Relaxed structures: Fm-3m ZrN(100) on Pmmn Ag3Sn(001)

8 cells of ZrN(100) on 3 of Ag3Sn(001), with [001] along [100]; the film is strained by +4.0% and −1.4% in the plane and −0.2% along its normal. The learned potential PET-MAD placed the film on the substrate, for up to three pairs of terminations. DFT then relaxed up to 6 Å on each side of the interface, with the rest of the substrate held and the rest of the film rigid, and the same atoms of each slab alone.

The interface (54 Ag, 48 N, 18 Sn and 48 Zr atoms), relaxed in r2SCAN+rVV10:
168
Lattice="4.7635 0 0 0 18.0646 0 0 0 40.96" pbc="T T F"
Sn 2.383 0.001 6.566
Sn 2.383 6.023 6.566
Sn 2.383 12.044 6.566
Ag 2.384 3.011 6.799
Ag 2.384 9.032 6.799
Ag 2.384 15.054 6.799
Ag 0.004 1.472 7.441
Ag 0.002 4.548 7.445
Ag 0.004 7.494 7.441
Ag 0.002 10.569 7.445
Ag 0.004 13.515 7.441
Ag 0.002 16.591 7.445
Ag 2.383 1.474 9.194
Ag 2.382 4.544 9.196
Ag 2.383 7.495 9.194
Ag 2.382 10.565 9.196
Ag 2.383 13.517 9.194
Ag 2.382 16.587 9.196
Ag 4.762 -0.001 9.996
Ag 4.762 6.021 9.996
Ag 4.762 12.042 9.996
Sn 0 3.009 10.052
Sn 0 9.031 10.052
Sn 0 15.052 10.052
Sn 2.382 0 11.776
Ag 2.382 3.011 11.802
Sn 2.382 6.021 11.776
Ag 2.382 9.032 11.802
Sn 2.382 12.043 11.776
Ag 2.382 15.054 11.802
Ag 0 1.505 12.648
Ag 0 4.517 12.648
Ag 0 7.526 12.648
Ag 0 10.538 12.648
Ag 0 13.548 12.648
Ag 0 16.56 12.648
Ag 2.382 1.506 14.332
Ag 2.382 4.516 14.332
Ag 2.382 7.528 14.332
Ag 2.382 10.537 14.332
Ag 2.382 13.549 14.332
Ag 2.382 16.559 14.332
Ag 0 0 15.179
Sn 0 3.011 15.204
Ag 0 6.021 15.179
Sn 0 9.032 15.204
Ag 0 12.043 15.179
Sn 0 15.054 15.204
Sn 2.379 0.007 17
Ag 2.356 3.025 17.018
Sn 2.381 6.032 16.999
Ag 2.376 9.034 17.014
Sn 2.377 12.037 17
Ag 2.405 15.05 17.017
Ag 4.719 1.524 17.717
Ag 4.735 4.519 17.747
Ag 0.028 13.554 17.736
Ag 0.04 16.551 17.712
Ag 0.005 7.542 17.758
Ag 4.743 10.528 17.751
Ag 2.353 1.489 19.65
Ag 2.393 13.539 19.649
Ag 2.398 16.585 19.646
Ag 2.361 4.537 19.655
Ag 2.382 7.519 19.66
Ag 2.363 10.561 19.663
Ag 4.756 0.001 20.143
Sn 0.031 2.988 20.179
Ag 4.755 6.015 20.204
Sn 4.761 9.044 20.204
Ag 4.756 12.064 20.19
Sn 4.715 15.08 20.172
Zr 1.202 1.218 22.842
Zr 1.185 10.229 22.842
Zr 3.549 3.466 22.889
Zr 1.272 5.73 22.89
Zr 3.573 7.992 22.852
Zr 3.496 12.493 22.884
Zr 1.216 14.758 22.895
Zr 3.547 17.01 22.851
N 3.526 1.199 22.984
N 1.282 3.488 23.018
N 3.568 5.727 22.968
N 1.274 7.96 23.014
N 3.492 10.262 23.01
N 1.199 12.497 22.968
N 3.481 14.742 23.016
N 1.226 17.024 22.978
N 1.183 1.207 25.088
N 3.587 3.468 25.118
N 1.209 5.727 25.109
N 3.589 7.982 25.103
N 1.173 10.243 25.098
N 3.555 12.497 25.105
N 1.175 14.757 25.121
N 3.573 17.018 25.09
Zr 3.568 1.202 25.193
Zr 1.192 3.46 25.199
Zr 3.594 5.731 25.205
Zr 1.201 7.99 25.197
Zr 3.561 10.237 25.195
Zr 1.171 12.491 25.203
Zr 3.571 14.762 25.2
Zr 1.189 17.024 25.194
Zr 1.188 1.209 27.462
N 3.57 1.209 27.462
N 1.188 3.467 27.462
Zr 3.57 3.467 27.462
Zr 1.188 5.725 27.462
N 3.57 5.725 27.462
N 1.188 7.983 27.462
Zr 3.57 7.983 27.462
Zr 1.188 10.241 27.462
N 3.57 10.241 27.462
N 1.188 12.499 27.462
Zr 3.57 12.499 27.462
Zr 1.188 14.757 27.462
N 3.57 14.757 27.462
N 1.188 17.015 27.462
Zr 3.57 17.015 27.462
N 1.188 1.209 29.748
Zr 3.57 1.209 29.748
Zr 1.188 3.467 29.748
N 3.57 3.467 29.748
N 1.188 5.725 29.748
Zr 3.57 5.725 29.748
Zr 1.188 7.983 29.748
N 3.57 7.983 29.748
N 1.188 10.241 29.748
Zr 3.57 10.241 29.748
Zr 1.188 12.499 29.748
N 3.57 12.499 29.748
N 1.188 14.757 29.748
Zr 3.57 14.757 29.748
Zr 1.188 17.015 29.748
N 3.57 17.015 29.748
Zr 1.188 1.208 32.016
N 3.571 1.207 32.05
N 1.189 3.465 32.05
Zr 3.57 3.466 32.016
Zr 1.188 5.724 32.016
N 3.571 5.724 32.05
N 1.189 7.982 32.05
Zr 3.57 7.982 32.016
Zr 1.188 10.24 32.016
N 3.571 10.24 32.05
N 1.189 12.498 32.05
Zr 3.57 12.498 32.016
Zr 1.188 14.756 32.016
N 3.571 14.756 32.05
N 1.189 17.014 32.05
Zr 3.57 17.014 32.016
Zr 3.57 1.208 34.192
Zr 1.188 3.466 34.192
Zr 3.57 5.724 34.192
Zr 1.188 7.983 34.192
Zr 3.57 10.241 34.192
Zr 1.188 12.499 34.192
Zr 3.57 14.757 34.192
Zr 1.188 17.015 34.192
N 1.19 1.208 34.383
N 3.571 3.466 34.383
N 1.19 5.724 34.383
N 3.571 7.983 34.383
N 1.19 10.241 34.383
N 3.571 12.499 34.383
N 1.19 14.757 34.383
N 3.571 17.015 34.383

The strained slab of Fm-3m ZrN(100) alone (48 N and 48 Zr atoms), relaxed in r2SCAN+rVV10:
96
Lattice="4.7635 0 0 0 18.0646 0 0 0 25.6" pbc="T T F"
N 3.575 1.211 7.07
N 1.194 3.469 7.07
N 3.575 5.727 7.07
N 1.193 7.985 7.07
N 3.575 10.243 7.07
N 1.193 12.501 7.07
N 3.575 14.759 7.07
N 1.193 17.017 7.07
Zr 1.193 1.211 7.233
Zr 3.574 3.469 7.233
Zr 1.193 5.727 7.233
Zr 3.575 7.985 7.233
Zr 1.193 10.243 7.233
Zr 3.575 12.501 7.233
Zr 1.193 14.759 7.233
Zr 3.575 17.017 7.233
N 1.193 1.211 9.362
Zr 3.575 1.211 9.417
Zr 1.193 3.469 9.417
N 3.575 3.469 9.362
N 1.193 5.727 9.362
Zr 3.575 5.727 9.417
Zr 1.193 7.985 9.417
N 3.575 7.985 9.362
N 1.193 10.243 9.362
Zr 3.575 10.243 9.417
Zr 1.193 12.501 9.417
N 3.575 12.501 9.362
N 1.193 14.759 9.362
Zr 3.575 14.759 9.417
Zr 1.193 17.017 9.417
N 3.575 17.017 9.362
Zr 1.193 1.211 11.657
N 3.575 1.211 11.657
N 1.193 3.469 11.657
Zr 3.575 3.469 11.657
Zr 1.193 5.727 11.657
N 3.575 5.727 11.657
N 1.193 7.985 11.657
Zr 3.575 7.985 11.657
Zr 1.193 10.243 11.657
N 3.575 10.243 11.657
N 1.193 12.501 11.657
Zr 3.575 12.501 11.657
Zr 1.193 14.759 11.657
N 3.575 14.759 11.657
N 1.193 17.017 11.657
Zr 3.575 17.017 11.657
N 1.193 1.211 13.944
Zr 3.575 1.211 13.944
Zr 1.193 3.469 13.944
N 3.575 3.469 13.944
N 1.193 5.727 13.944
Zr 3.575 5.727 13.944
Zr 1.193 7.985 13.944
N 3.575 7.985 13.944
N 1.193 10.243 13.944
Zr 3.575 10.243 13.944
Zr 1.193 12.501 13.944
N 3.575 12.501 13.944
N 1.193 14.759 13.944
Zr 3.575 14.759 13.944
Zr 1.193 17.017 13.944
N 3.575 17.017 13.944
Zr 1.193 1.21 16.212
N 3.575 1.209 16.246
N 1.194 3.467 16.246
Zr 3.575 3.468 16.212
Zr 1.193 5.726 16.212
N 3.575 5.725 16.246
N 1.194 7.983 16.246
Zr 3.575 7.984 16.212
Zr 1.193 10.242 16.212
N 3.575 10.241 16.246
N 1.194 12.499 16.246
Zr 3.575 12.5 16.212
Zr 1.193 14.758 16.212
N 3.575 14.758 16.246
N 1.194 17.016 16.246
Zr 3.575 17.016 16.212
Zr 3.575 1.21 18.387
Zr 1.193 3.468 18.387
Zr 3.575 5.726 18.387
Zr 1.193 7.984 18.387
Zr 3.575 10.242 18.387
Zr 1.193 12.501 18.387
Zr 3.575 14.759 18.387
Zr 1.193 17.017 18.387
N 1.194 1.21 18.578
N 3.576 3.468 18.578
N 1.194 5.726 18.578
N 3.576 7.984 18.578
N 1.194 10.242 18.578
N 3.576 12.5 18.578
N 1.194 14.759 18.578
N 3.576 17.017 18.578
